Relaxed structures from a DFT study of gaseous NbO; name: niobium monoxide

They can include metastable forms and fragments. An ion may have rearranged or come apart. Learned potentials proposed many of the starting structures.

The neutral form of NbO (1 Nb and 1 O atoms, quartet), relaxed in ωB97X-D3(BJ):
2
pbc="F F F"
Nb 0.834 -0.027 0.066
O -0.834 0.027 -0.066

The cation of NbO (1 Nb and 1 O atoms, charge +1, triplet), relaxed in ωB97X-D3(BJ):
2
pbc="F F F"
Nb 0.813 -0.048 0.078
O -0.813 0.048 -0.078

The anion of NbO (1 Nb and 1 O atoms, charge -1, triplet), relaxed in ωB97X-D3(BJ):
2
pbc="F F F"
Nb 0.847 -0.044 0.072
O -0.847 0.044 -0.072
